Relaxed structures from a DFT study of the etch step (*NH)3SiF + HF(g) + HF(g) → (*NH)2SiF2 + *NH2 + HF(g) (HF breaking the Si-N back bond, with a second HF as the proton's relay; NH in place of three of the site's O neighbours) on α-cristobalite SiO2(101) with 4.9 single silanols per nm²

They can include metastable forms and reference structures, such as a clean host or a free molecule. Learned potentials proposed many of the starting structures, and made any amorphous part.

A slab (F3H20N3O60Si32), relaxed in r2SCAN+rVV10 with the first 40 atoms held:
118
Lattice="12.8567 0 0 -2.0524 12.6918 0 0 0 25" pbc="T T F"
H 7.08 2.814 6
H 3.353 5.987 6
H -0.375 9.16 6
H 8.755 12.333 6
H 1.73 0.184 6.474
H 10.859 3.357 6.474
H 7.132 6.53 6.474
H 3.405 9.703 6.474
O 5.86 1.102 7.332
O 2.133 4.275 7.332
O 11.262 7.448 7.332
O 7.535 10.621 7.332
Si 6.589 2.542 7.355
Si 2.862 5.715 7.355
Si -0.866 8.888 7.355
Si 8.264 12.061 7.355
Si 2.254 0.295 7.843
O 9.267 0.518 7.774
Si 11.383 3.467 7.843
O 5.539 3.691 7.774
Si 7.656 6.64 7.843
O 1.812 6.864 7.774
Si 3.929 9.813 7.843
O 10.941 10.037 7.774
O 0 2.816 7.898
O 9.129 5.989 7.898
O 5.402 9.162 7.898
O 1.675 12.335 7.898
Si 5.232 0.017 8.345
O 2.383 1.84 8.29
Si 1.505 3.19 8.345
O 11.512 5.013 8.29
Si 10.634 6.363 8.345
O 7.785 8.186 8.29
Si 6.907 9.536 8.345
O 4.058 11.358 8.29
O 7.806 2.577 8.414
O 4.078 5.75 8.414
O 0.351 8.923 8.414
O 9.481 12.096 8.414
Si 10.779 11.236 8.85
Si 9.105 1.72 8.858
O 10.409 2.67 8.866
Si 5.378 4.893 8.853
O 6.68 5.847 8.862
Si 1.649 8.064 8.854
O 2.951 9.026 8.863
O -0.774 12.191 8.863
O 5.235 0.615 9.845
O 1.539 3.879 9.8
O 10.662 7.039 9.808
O 6.953 10.152 9.826
O 5.203 4.305 10.348
O 1.458 7.487 10.346
O 10.567 10.656 10.339
O 8.919 1.167 10.381
H 4.792 11.526 10.621
O 0.177 2.206 11.243
O 9.175 5.437 11.22
Si 4.565 0.482 11.322
Si 0.894 3.656 11.254
Si 9.992 6.834 11.256
O 5.578 8.469 11.296
Si 6.281 9.928 11.278
O 1.804 11.721 11.378
N 5.182 11.205 11.501
O 3.509 1.683 11.581
O -0.161 4.83 11.587
O 8.999 8.059 11.597
Si 9.513 1.438 11.869
Si 5.716 4.507 11.872
Si 1.967 7.696 11.874
Si -1.756 10.871 11.853
O -0.301 10.207 12.028
O 10.977 0.807 12.081
O 7.197 3.896 12.083
O 3.438 7.064 12.061
O 9.624 3.018 12.171
O 2.089 9.26 12.245
O -1.575 12.44 12.186
Si 8.725 4.353 12.341
O 5.814 6.059 12.271
Si 12.536 1.136 12.353
O 2.066 3.732 12.366
O 11.16 6.826 12.375
Si 4.973 7.435 12.396
O 7.432 10.034 12.416
Si 1.217 10.609 12.412
N 5.804 0.64 12.489
Si 3.335 2.81 12.749
Si -0.38 5.958 12.735
O 4.703 3.679 12.83
O 0.914 6.92 12.829
Si 8.76 9.164 12.762
O 10.032 10.164 12.844
Si 5.074 12.316 12.764
H 5.867 1.549 12.934
N 8.522 0.641 13.069
H 9.157 0.144 13.693
O -0.109 1.756 13.839
O 8.938 5.007 13.813
O 5.068 8.053 13.883
O 1.225 11.17 13.927
H 7.882 1.61 14.047
F 4.97 11.506 14.128
H 0.785 1.697 14.206
O 2.97 2.155 14.179
H 9.832 4.949 14.176
O -0.759 5.256 14.154
H 5.939 8.249 14.246
O 8.426 8.445 14.178
H -0.237 4.502 14.446
H 8.813 7.583 14.36
H 2.053 11.4 14.354
H 3.693 1.816 14.735
F 7.353 2.188 14.691
H 6.025 1.649 15.281
F 5.174 1.302 15.542

A slab (F3H20N3O60Si32), relaxed in r2SCAN+rVV10 with the first 40 atoms held:
118
Lattice="12.8567 0 0 -2.0524 12.6918 0 0 0 25" pbc="T T F"
H 7.08 2.814 6
H 3.353 5.987 6
H -0.375 9.16 6
H 8.755 12.333 6
H 1.73 0.184 6.474
H 10.859 3.357 6.474
H 7.132 6.53 6.474
H 3.405 9.703 6.474
O 5.86 1.102 7.332
O 2.133 4.275 7.332
O 11.262 7.448 7.332
O 7.535 10.621 7.332
Si 6.589 2.542 7.355
Si 2.862 5.715 7.355
Si -0.866 8.888 7.355
Si 8.264 12.061 7.355
Si 2.254 0.295 7.843
O 9.267 0.518 7.774
Si 11.383 3.467 7.843
O 5.539 3.691 7.774
Si 7.656 6.64 7.843
O 1.812 6.864 7.774
Si 3.929 9.813 7.843
O 10.941 10.037 7.774
O 0 2.816 7.898
O 9.129 5.989 7.898
O 5.402 9.162 7.898
O 1.675 12.335 7.898
Si 5.232 0.017 8.345
O 2.383 1.84 8.29
Si 1.505 3.19 8.345
O 11.512 5.013 8.29
Si 10.634 6.363 8.345
O 7.785 8.186 8.29
Si 6.907 9.536 8.345
O 4.058 11.358 8.29
O 7.806 2.577 8.414
O 4.078 5.75 8.414
O 0.351 8.923 8.414
O 9.481 12.096 8.414
Si 10.781 11.237 8.847
Si 9.104 1.72 8.858
O 10.408 2.67 8.867
Si 5.375 4.894 8.851
O 6.681 5.843 8.863
Si 1.649 8.064 8.851
O 2.952 9.026 8.863
O -0.774 12.192 8.862
O 5.251 0.623 9.84
O 1.521 3.881 9.8
O 10.666 7.022 9.816
O 6.972 10.135 9.835
O 5.172 4.317 10.346
O 1.458 7.483 10.34
O 10.585 10.652 10.337
O 8.908 1.167 10.379
H 4.807 11.469 10.641
Si 4.59 0.473 11.317
O 0.191 2.225 11.284
Si 0.908 3.673 11.274
O 9.178 5.445 11.267
Si 10.027 6.825 11.279
O 5.621 8.42 11.291
Si 6.309 9.885 11.287
O 1.838 11.708 11.356
N 5.207 11.158 11.521
O 3.53 1.663 11.587
O -0.141 4.845 11.629
O 9.036 8.061 11.611
Si -1.709 10.888 11.837
Si 9.522 1.42 11.861
Si 5.72 4.475 11.86
Si 1.996 7.691 11.856
O 10.986 0.774 12.027
O 7.202 3.842 11.991
O 3.461 7.03 12.008
O -0.263 10.207 12.018
O 9.635 2.998 12.185
O 2.141 9.256 12.216
O -1.539 12.456 12.16
O 2.113 3.741 12.347
Si 8.712 4.316 12.33
O 5.838 6.019 12.309
Si 12.532 1.129 12.356
O 11.192 6.817 12.393
Si 4.984 7.396 12.382
O 7.446 9.962 12.448
Si 1.261 10.599 12.396
N 5.832 0.613 12.483
Si 3.351 2.793 12.752
O 4.735 3.64 12.836
Si -0.33 5.975 12.787
O 0.951 6.955 12.838
Si 8.829 9.173 12.768
O 10.077 10.195 12.843
Si 5.099 12.288 12.768
H 5.901 1.526 12.921
N 8.543 0.617 13.066
H 9.183 0.133 13.695
O 8.937 4.853 13.845
O -0.216 1.686 13.868
O 5.02 8.031 13.867
O 1.273 11.154 13.913
H 7.871 1.579 14.065
H 8.537 5.689 14.101
F 4.997 11.489 14.142
H 0.665 1.818 14.242
O 2.965 2.144 14.176
H 5.848 8.343 14.24
O 8.616 8.438 14.208
O -0.488 5.338 14.261
H 2.094 11.44 14.322
H 11.584 4.812 14.435
H 3.664 1.75 14.723
F 7.311 2.122 14.704
H 9.33 8.501 14.846
H 5.991 1.504 15.273
F 5.149 1.124 15.511

A slab (F3H20N3O60Si32), relaxed in r2SCAN+rVV10 with the first 40 atoms held:
118
Lattice="12.8567 0 0 -2.0524 12.6918 0 0 0 25" pbc="T T F"
H 7.08 2.814 6
H 3.353 5.987 6
H -0.375 9.16 6
H 8.755 12.333 6
H 1.73 0.184 6.474
H 10.859 3.357 6.474
H 7.132 6.53 6.474
H 3.405 9.703 6.474
O 5.86 1.102 7.332
O 2.133 4.275 7.332
O 11.262 7.448 7.332
O 7.535 10.621 7.332
Si 6.589 2.542 7.355
Si 2.862 5.715 7.355
Si -0.866 8.888 7.355
Si 8.264 12.061 7.355
Si 2.254 0.295 7.843
O 9.267 0.518 7.774
Si 11.383 3.467 7.843
O 5.539 3.691 7.774
Si 7.656 6.64 7.843
O 1.812 6.864 7.774
Si 3.929 9.813 7.843
O 10.941 10.037 7.774
O 0 2.816 7.898
O 9.129 5.989 7.898
O 5.402 9.162 7.898
O 1.675 12.335 7.898
Si 5.232 0.017 8.345
O 2.383 1.84 8.29
Si 1.505 3.19 8.345
O 11.512 5.013 8.29
Si 10.634 6.363 8.345
O 7.785 8.186 8.29
Si 6.907 9.536 8.345
O 4.058 11.358 8.29
O 7.806 2.577 8.414
O 4.078 5.75 8.414
O 0.351 8.923 8.414
O 9.481 12.096 8.414
Si 10.778 11.24 8.844
Si 9.103 1.716 8.857
O 10.408 2.671 8.864
Si 5.378 4.891 8.855
O 6.681 5.845 8.863
Si 1.647 8.064 8.853
O 2.953 9.024 8.874
O -0.77 12.189 8.865
O 5.244 0.637 9.831
O 1.573 3.883 9.799
O 10.662 7.006 9.824
O 6.907 10.145 9.84
O 1.433 7.497 10.349
O 10.559 10.671 10.336
O 8.911 1.133 10.354
O 5.203 4.309 10.357
O 0.298 2.116 11.192
Si 0.948 3.592 11.248
O 9.222 5.335 11.235
Si 4.643 0.438 11.313
Si 10.014 6.748 11.275
O 5.637 8.358 11.283
Si 6.29 9.849 11.309
H 4.149 10.663 11.442
O 1.938 11.64 11.376
O 3.518 1.577 11.575
O -0.143 4.724 11.606
O 9.013 7.954 11.646
Si 9.532 1.317 11.844
Si -1.727 10.839 11.837
N 5.071 10.955 11.752
Si 5.719 4.449 11.887
Si 1.964 7.635 11.873
O -0.253 10.179 11.93
O 11.046 0.766 11.952
O 3.443 7.011 11.995
O 7.2 3.835 12.084
O 9.622 2.901 12.191
Si 12.571 1.094 12.31
Si 8.745 4.245 12.342
O 2.086 9.188 12.326
O -1.528 12.389 12.253
O 2.116 3.677 12.37
O 5.791 5.98 12.363
O 11.194 6.739 12.385
Si 4.969 7.372 12.39
O 7.496 9.97 12.384
Si 1.247 10.568 12.376
N 5.855 0.613 12.496
Si 3.354 2.707 12.728
Si -0.358 5.857 12.747
O 4.721 3.571 12.825
O 0.934 6.83 12.829
Si 8.811 9.108 12.772
O 10.114 10.069 12.825
Si 5.107 12.269 12.826
H 5.99 1.553 12.854
N 8.632 0.395 12.951
H 9.223 0.04 13.704
O -0.131 1.797 13.773
O 8.932 4.891 13.825
O 1.316 11.267 13.847
O 4.962 8.038 13.86
O 2.961 1.992 14.14
H 0.754 1.744 14.162
H 9.83 4.861 14.181
O -0.708 5.141 14.166
O 8.509 8.437 14.218
H 3.359 1.132 14.317
H -0.356 4.256 14.309
H 5.779 8.292 14.303
F 4.887 11.682 14.338
H 8.813 7.538 14.371
H 1.142 10.718 14.615
F 8.222 11.511 14.94
H 5.63 10.54 15.129
H 7.652 10.823 15.239
F 6.254 9.958 15.546

A slab (F3H20N3O60Si32), relaxed in r2SCAN+rVV10 with the first 40 atoms held:
118
Lattice="12.8567 0 0 -2.0524 12.6918 0 0 0 25" pbc="T T F"
H 7.08 2.814 6
H 3.353 5.987 6
H -0.375 9.16 6
H 8.755 12.333 6
H 1.73 0.184 6.474
H 10.859 3.357 6.474
H 7.132 6.53 6.474
H 3.405 9.703 6.474
O 5.86 1.102 7.332
O 2.133 4.275 7.332
O 11.262 7.448 7.332
O 7.535 10.621 7.332
Si 6.589 2.542 7.355
Si 2.862 5.715 7.355
Si -0.866 8.888 7.355
Si 8.264 12.061 7.355
Si 2.254 0.295 7.843
O 9.267 0.518 7.774
Si 11.383 3.467 7.843
O 5.539 3.691 7.774
Si 7.656 6.64 7.843
O 1.812 6.864 7.774
Si 3.929 9.813 7.843
O 10.941 10.037 7.774
O 0 2.816 7.898
O 9.129 5.989 7.898
O 5.402 9.162 7.898
O 1.675 12.335 7.898
Si 5.232 0.017 8.345
O 2.383 1.84 8.29
Si 1.505 3.19 8.345
O 11.512 5.013 8.29
Si 10.634 6.363 8.345
O 7.785 8.186 8.29
Si 6.907 9.536 8.345
O 4.058 11.358 8.29
O 7.806 2.577 8.414
O 4.078 5.75 8.414
O 0.351 8.923 8.414
O 9.481 12.096 8.414
Si 10.776 11.239 8.845
Si 9.105 1.717 8.853
O 10.407 2.673 8.864
Si 5.378 4.891 8.855
O 6.68 5.845 8.863
Si 1.649 8.064 8.854
O 2.953 9.027 8.872
O -0.772 12.188 8.865
O 5.219 0.624 9.845
O 1.559 3.9 9.788
O 10.667 7.014 9.821
O 6.923 10.155 9.832
O 10.537 10.663 10.331
O 8.931 1.128 10.352
O 5.208 4.299 10.352
O 1.463 7.49 10.352
O 0.297 2.145 11.207
Si 0.943 3.624 11.243
O 9.212 5.371 11.241
Si 4.596 0.437 11.331
Si 10.016 6.775 11.272
O 5.628 8.378 11.253
Si 6.284 9.865 11.289
H 4.175 10.784 11.295
O 1.867 11.65 11.359
O 3.509 1.602 11.628
O -0.152 4.754 11.601
O 9.02 7.991 11.63
N 5.083 10.999 11.696
Si 9.556 1.349 11.833
Si -1.737 10.84 11.828
Si 5.735 4.45 11.878
Si 1.98 7.652 11.88
O -0.279 10.155 11.906
O 11.058 0.782 11.99
O 7.217 3.837 12.076
O 3.459 7.039 12.052
O 9.657 2.935 12.154
O -1.517 12.393 12.214
Si 12.597 1.102 12.318
O 2.126 3.734 12.338
Si 8.755 4.261 12.335
O 5.819 5.992 12.32
O 2.095 9.21 12.307
O 11.189 6.768 12.388
Si 5.002 7.384 12.38
O 7.474 9.993 12.381
Si 1.211 10.563 12.378
N 5.814 0.569 12.523
Si -0.358 5.888 12.744
Si 3.346 2.764 12.758
O 4.738 3.595 12.835
O 0.938 6.853 12.828
Si 8.792 9.133 12.758
O 10.083 10.109 12.836
Si 5.118 12.285 12.795
N 8.612 0.467 12.941
H 5.885 1.48 12.966
H 9.115 0.268 13.798
O -0.078 1.762 13.794
O 8.947 4.875 13.83
O 5.109 8.056 13.85
O 1.19 11.192 13.867
H 0.826 1.749 14.147
O 2.891 2.159 14.186
H 9.853 4.863 14.17
O -0.718 5.182 14.166
H 5.993 8.194 14.21
O 8.439 8.456 14.194
F 5.023 11.649 14.308
H -0.282 4.348 14.371
H 8.881 7.636 14.431
H 1.704 10.787 14.571
H 3.494 1.632 14.736
H 3.925 11.209 15.261
F 3.171 11.122 15.844
F 4.615 0.924 15.858
H 2.702 12.683 15.899

A slab (F2H19N3O60Si32), relaxed in r2SCAN+rVV10 with the first 40 atoms held:
116
Lattice="12.8567 0 0 -2.0524 12.6918 0 0 0 25" pbc="T T F"
H 7.08 2.814 6
H 3.353 5.987 6
H -0.375 9.16 6
H 8.755 12.333 6
H 1.73 0.184 6.474
H 10.859 3.357 6.474
H 7.132 6.53 6.474
H 3.405 9.703 6.474
O 5.86 1.102 7.332
O 2.133 4.275 7.332
O 11.262 7.448 7.332
O 7.535 10.621 7.332
Si 6.589 2.542 7.355
Si 2.862 5.715 7.355
Si -0.866 8.888 7.355
Si 8.264 12.061 7.355
Si 2.254 0.295 7.843
O 9.267 0.518 7.774
Si 11.383 3.467 7.843
O 5.539 3.691 7.774
Si 7.656 6.64 7.843
O 1.812 6.864 7.774
Si 3.929 9.813 7.843
O 10.941 10.037 7.774
O 0 2.816 7.898
O 9.129 5.989 7.898
O 5.402 9.162 7.898
O 1.675 12.335 7.898
Si 5.232 0.017 8.345
O 2.383 1.84 8.29
Si 1.505 3.19 8.345
O 11.512 5.013 8.29
Si 10.634 6.363 8.345
O 7.785 8.186 8.29
Si 6.907 9.536 8.345
O 4.058 11.358 8.29
O 7.806 2.577 8.414
O 4.078 5.75 8.414
O 0.351 8.923 8.414
O 9.481 12.096 8.414
Si 10.781 11.239 8.849
Si 9.102 1.717 8.857
O 10.407 2.671 8.866
Si 5.378 4.894 8.853
O 6.681 5.845 8.864
Si 1.648 8.063 8.852
O 2.951 9.026 8.87
O -0.771 12.193 8.862
O 1.537 3.889 9.795
O 10.624 6.997 9.83
O 6.978 10.129 9.835
O 5.261 0.604 9.853
O 8.88 1.128 10.348
O 1.444 7.488 10.346
O 10.601 10.669 10.346
O 5.187 4.32 10.353
H 5.061 11.846 10.811
O 0.136 2.2 11.179
Si 0.846 3.65 11.224
Si 6.214 9.895 11.245
H 4.034 10.624 11.241
Si 4.6 0.506 11.332
O 9.14 5.382 11.278
Si 9.943 6.792 11.277
O 5.559 8.412 11.316
N 4.952 11.025 11.394
O 1.878 11.726 11.448
O 3.461 1.666 11.487
O -0.206 4.827 11.55
O 8.957 8.03 11.606
Si 9.438 1.323 11.87
Si 5.654 4.495 11.893
Si 1.929 7.678 11.88
Si 11.091 10.901 11.871
O 10.948 0.762 11.982
O 7.12 3.867 12.139
O 3.394 7.044 12.087
O -0.294 10.278 12.099
O 9.503 2.908 12.197
O -1.599 12.469 12.227
Si 12.47 1.153 12.304
O 5.753 6.028 12.345
O 2.072 9.246 12.254
O 1.996 3.708 12.364
Si 8.668 4.277 12.378
O 11.113 6.802 12.398
Si 4.929 7.414 12.43
O 7.385 10.049 12.371
Si 1.241 10.619 12.457
N 5.731 0.876 12.556
Si 3.257 2.755 12.68
Si -0.424 5.928 12.728
Si 8.712 9.179 12.729
H 5.667 1.87 12.772
O 4.605 3.652 12.807
O 0.858 6.913 12.823
O 10.001 10.163 12.815
N 8.556 0.365 12.963
H 7.053 12.247 13.236
Si 6.974 0.311 13.566
O -0.216 1.848 13.769
O 8.885 4.901 13.862
O 5.003 8.068 13.904
O 1.357 11.164 13.984
H 0.673 1.784 14.147
O 2.859 2.019 14.077
O -0.758 5.172 14.129
H 9.786 4.869 14.208
O 8.362 8.502 14.164
F 4.609 11.595 14.224
H 3.355 1.238 14.342
H -0.382 4.296 14.267
H 5.869 8.302 14.256
H 8.802 7.682 14.405
H 2.195 11.002 14.429
F 6.883 1.33 14.788

A slab (F2H19N3O60Si32), relaxed in r2SCAN+rVV10 with the first 40 atoms held:
116
Lattice="12.8567 0 0 -2.0524 12.6918 0 0 0 25" pbc="T T F"
H 7.08 2.814 6
H 3.353 5.987 6
H -0.375 9.16 6
H 8.755 12.333 6
H 1.73 0.184 6.474
H 10.859 3.357 6.474
H 7.132 6.53 6.474
H 3.405 9.703 6.474
O 5.86 1.102 7.332
O 2.133 4.275 7.332
O 11.262 7.448 7.332
O 7.535 10.621 7.332
Si 6.589 2.542 7.355
Si 2.862 5.715 7.355
Si -0.866 8.888 7.355
Si 8.264 12.061 7.355
Si 2.254 0.295 7.843
O 9.267 0.518 7.774
Si 11.383 3.467 7.843
O 5.539 3.691 7.774
Si 7.656 6.64 7.843
O 1.812 6.864 7.774
Si 3.929 9.813 7.843
O 10.941 10.037 7.774
O 0 2.816 7.898
O 9.129 5.989 7.898
O 5.402 9.162 7.898
O 1.675 12.335 7.898
Si 5.232 0.017 8.345
O 2.383 1.84 8.29
Si 1.505 3.19 8.345
O 11.512 5.013 8.29
Si 10.634 6.363 8.345
O 7.785 8.186 8.29
Si 6.907 9.536 8.345
O 4.058 11.358 8.29
O 7.806 2.577 8.414
O 4.078 5.75 8.414
O 0.351 8.923 8.414
O 9.481 12.096 8.414
Si 10.781 11.239 8.849
Si 9.103 1.717 8.857
O 10.407 2.671 8.866
Si 5.378 4.894 8.853
O 6.681 5.845 8.864
Si 1.648 8.063 8.852
O 2.951 9.026 8.87
O -0.771 12.193 8.862
O 1.537 3.89 9.795
O 10.624 6.997 9.83
O 6.978 10.129 9.835
O 5.262 0.604 9.853
O 8.88 1.128 10.348
O 1.444 7.488 10.346
O 10.601 10.669 10.346
O 5.187 4.32 10.353
H 5.061 11.846 10.811
O 0.137 2.199 11.179
Si 0.846 3.65 11.224
Si 6.213 9.895 11.245
H 4.034 10.624 11.24
Si 4.6 0.506 11.332
O 9.139 5.381 11.277
Si 9.943 6.792 11.277
O 5.558 8.412 11.316
N 4.952 11.025 11.395
O 1.877 11.726 11.448
O 3.461 1.666 11.487
O -0.206 4.827 11.55
O 8.956 8.029 11.606
Si 9.437 1.323 11.87
Si 5.654 4.495 11.893
Si 1.928 7.678 11.88
Si 11.091 10.901 11.872
O 10.948 0.763 11.981
O 7.12 3.867 12.139
O 3.394 7.044 12.087
O -0.294 10.279 12.1
O 9.503 2.908 12.198
O -1.6 12.469 12.228
Si 12.469 1.153 12.304
O 5.753 6.028 12.345
O 2.072 9.247 12.254
O 1.996 3.709 12.364
Si 8.667 4.277 12.378
O 11.113 6.802 12.398
Si 4.929 7.414 12.43
O 7.384 10.049 12.371
Si 1.241 10.619 12.457
N 5.73 0.876 12.556
Si 3.257 2.755 12.68
Si -0.424 5.927 12.727
Si 8.711 9.179 12.729
H 5.666 1.87 12.772
O 4.605 3.652 12.807
O 0.857 6.913 12.823
O 10.001 10.163 12.815
N 8.556 0.364 12.962
H 7.052 12.244 13.232
Si 6.974 0.312 13.566
O -0.216 1.848 13.769
O 8.884 4.902 13.862
O 5.003 8.067 13.905
O 1.357 11.165 13.984
H 0.673 1.785 14.147
O 2.859 2.019 14.077
O -0.758 5.171 14.129
H 9.785 4.87 14.208
O 8.362 8.501 14.164
F 4.609 11.596 14.225
H 3.354 1.236 14.341
H -0.384 4.294 14.266
H 5.87 8.301 14.255
H 8.801 7.681 14.404
H 2.195 11.003 14.429
F 6.884 1.331 14.786

A slab (F2H19N3O60Si32), relaxed in r2SCAN+rVV10 with the first 40 atoms held:
116
Lattice="12.8567 0 0 -2.0524 12.6918 0 0 0 25" pbc="T T F"
H 7.08 2.814 6
H 3.353 5.987 6
H -0.375 9.16 6
H 8.755 12.333 6
H 1.73 0.184 6.474
H 10.859 3.357 6.474
H 7.132 6.53 6.474
H 3.405 9.703 6.474
O 5.86 1.102 7.332
O 2.133 4.275 7.332
O 11.262 7.448 7.332
O 7.535 10.621 7.332
Si 6.589 2.542 7.355
Si 2.862 5.715 7.355
Si -0.866 8.888 7.355
Si 8.264 12.061 7.355
Si 2.254 0.295 7.843
O 9.267 0.518 7.774
Si 11.383 3.467 7.843
O 5.539 3.691 7.774
Si 7.656 6.64 7.843
O 1.812 6.864 7.774
Si 3.929 9.813 7.843
O 10.941 10.037 7.774
O 0 2.816 7.898
O 9.129 5.989 7.898
O 5.402 9.162 7.898
O 1.675 12.335 7.898
Si 5.232 0.017 8.345
O 2.383 1.84 8.29
Si 1.505 3.19 8.345
O 11.512 5.013 8.29
Si 10.634 6.363 8.345
O 7.785 8.186 8.29
Si 6.907 9.536 8.345
O 4.058 11.358 8.29
O 7.806 2.577 8.414
O 4.078 5.75 8.414
O 0.351 8.923 8.414
O 9.481 12.096 8.414
Si 10.781 11.24 8.846
Si 9.102 1.715 8.859
O 10.407 2.669 8.866
Si 5.377 4.894 8.854
O 6.681 5.844 8.865
Si 1.647 8.065 8.853
O 2.952 9.026 8.871
O -0.771 12.193 8.861
O 1.543 3.89 9.794
O 10.607 6.993 9.833
O 7.004 10.124 9.834
O 5.272 0.601 9.854
O 8.877 1.114 10.347
O 10.601 10.667 10.339
O 5.172 4.333 10.357
O 1.433 7.508 10.352
H 5.13 11.851 10.819
H 4.072 10.628 11.134
O 0.141 2.195 11.168
Si 0.856 3.642 11.225
Si 6.24 9.876 11.239
Si 4.621 0.477 11.334
O 9.163 5.376 11.322
Si 9.953 6.794 11.298
O 5.538 8.41 11.28
N 4.977 11.017 11.375
O 1.906 11.69 11.428
O 3.481 1.629 11.507
O -0.191 4.817 11.56
O 8.961 8.025 11.638
Si 9.441 1.306 11.866
Si 5.652 4.482 11.897
Si 1.931 7.669 11.884
Si -1.755 10.902 11.859
O 10.955 0.754 11.982
O 7.118 3.849 12.105
O 3.401 7.032 12.053
O -0.282 10.268 12.066
O 9.499 2.89 12.191
O -1.577 12.471 12.209
Si 12.479 1.147 12.295
O 2.084 9.23 12.305
O 2.013 3.685 12.357
Si 8.661 4.257 12.392
O 5.744 6.013 12.377
O 11.148 6.81 12.388
Si 4.936 7.405 12.401
O 7.38 9.994 12.391
Si 1.245 10.609 12.448
N 5.757 0.814 12.565
Si 3.268 2.73 12.687
Si -0.411 5.918 12.738
H 5.701 1.802 12.812
O 4.617 3.625 12.813
O 0.881 6.893 12.834
Si 8.745 9.178 12.769
O 10.013 10.188 12.81
N 8.574 0.325 12.958
H 7.144 12.312 13.342
Si 6.992 0.19 13.548
O -0.209 1.843 13.76
O 8.789 4.826 13.898
O 5.15 8.032 13.884
H 4.937 8.958 14.037
O 1.322 11.198 13.963
H 0.679 1.786 14.141
O 2.865 2 14.085
O -0.742 5.166 14.138
F 4.644 11.427 14.139
H -0.44 4.258 14.247
H 9.668 5.026 14.239
H 3.328 1.193 14.332
O 8.619 8.563 14.256
H 7.839 8.04 14.46
H 2.135 11.04 14.45
F 6.872 1.097 14.853

A slab (F2H19N3O60Si32), relaxed in r2SCAN+rVV10 with the first 40 atoms held:
116
Lattice="12.8567 0 0 -2.0524 12.6918 0 0 0 25" pbc="T T F"
H 7.08 2.814 6
H 3.353 5.987 6
H -0.375 9.16 6
H 8.755 12.333 6
H 1.73 0.184 6.474
H 10.859 3.357 6.474
H 7.132 6.53 6.474
H 3.405 9.703 6.474
O 5.86 1.102 7.332
O 2.133 4.275 7.332
O 11.262 7.448 7.332
O 7.535 10.621 7.332
Si 6.589 2.542 7.355
Si 2.862 5.715 7.355
Si -0.866 8.888 7.355
Si 8.264 12.061 7.355
Si 2.254 0.295 7.843
O 9.267 0.518 7.774
Si 11.383 3.467 7.843
O 5.539 3.691 7.774
Si 7.656 6.64 7.843
O 1.812 6.864 7.774
Si 3.929 9.813 7.843
O 10.941 10.037 7.774
O 0 2.816 7.898
O 9.129 5.989 7.898
O 5.402 9.162 7.898
O 1.675 12.335 7.898
Si 5.232 0.017 8.345
O 2.383 1.84 8.29
Si 1.505 3.19 8.345
O 11.512 5.013 8.29
Si 10.634 6.363 8.345
O 7.785 8.186 8.29
Si 6.907 9.536 8.345
O 4.058 11.358 8.29
O 7.806 2.577 8.414
O 4.078 5.75 8.414
O 0.351 8.923 8.414
O 9.481 12.096 8.414
Si 5.377 4.893 8.849
Si 10.782 11.24 8.848
Si 9.102 1.716 8.859
O 10.407 2.67 8.865
O 6.68 5.845 8.866
Si 1.648 8.064 8.851
O 2.952 9.025 8.871
O -0.771 12.194 8.861
O 5.272 0.614 9.848
O 1.546 3.894 9.792
O 10.605 6.99 9.835
O 6.982 10.121 9.837
O 8.882 1.12 10.348
O 5.167 4.313 10.343
O 1.444 7.49 10.345
O 10.62 10.672 10.347
H 5.09 11.845 10.819
O 0.13 2.21 11.162
Si 0.851 3.654 11.219
H 4.061 10.623 11.237
Si 4.62 0.501 11.328
O 9.148 5.398 11.34
Si 9.951 6.808 11.303
O 5.573 8.418 11.347
Si 6.242 9.898 11.262
N 4.975 11.026 11.406
O 1.924 11.708 11.433
O 3.465 1.643 11.49
O -0.19 4.836 11.549
O 8.977 8.054 11.638
Si 9.445 1.32 11.868
Si 5.651 4.468 11.878
Si 1.935 7.672 11.876
Si -1.734 10.92 11.866
O 10.956 0.757 11.973
O 7.116 3.832 12.09
O 3.401 7.022 12.074
O -0.261 10.296 12.094
O 9.508 2.906 12.186
O -1.57 12.492 12.206
Si 12.475 1.161 12.289
O 5.749 6 12.344
O 2.096 9.236 12.261
O 2.003 3.694 12.358
Si 8.651 4.261 12.393
O 11.148 6.818 12.394
Si 4.939 7.39 12.412
O 7.415 10.052 12.377
Si 1.275 10.619 12.451
N 5.747 0.875 12.552
Si 3.257 2.735 12.678
Si -0.408 5.927 12.735
H 5.687 1.87 12.764
O 4.606 3.635 12.805
O 0.881 6.909 12.834
Si 8.76 9.212 12.766
O 10.043 10.199 12.822
N 8.568 0.36 12.966
H 7.072 12.25 13.248
Si 6.985 0.306 13.564
O -0.216 1.863 13.752
O 8.752 4.812 13.908
O 5.138 8.081 13.871
O 1.4 11.175 13.974
H 0.669 1.798 14.138
O 2.86 2.007 14.079
O -0.717 5.166 14.135
H -0.458 4.241 14.211
O 8.595 8.59 14.248
F 4.595 11.591 14.221
H 3.339 1.212 14.334
H 9.618 5.051 14.254
H 2.278 11.118 14.367
H 7.73 8.232 14.468
H 4.699 7.692 14.63
F 6.891 1.316 14.792
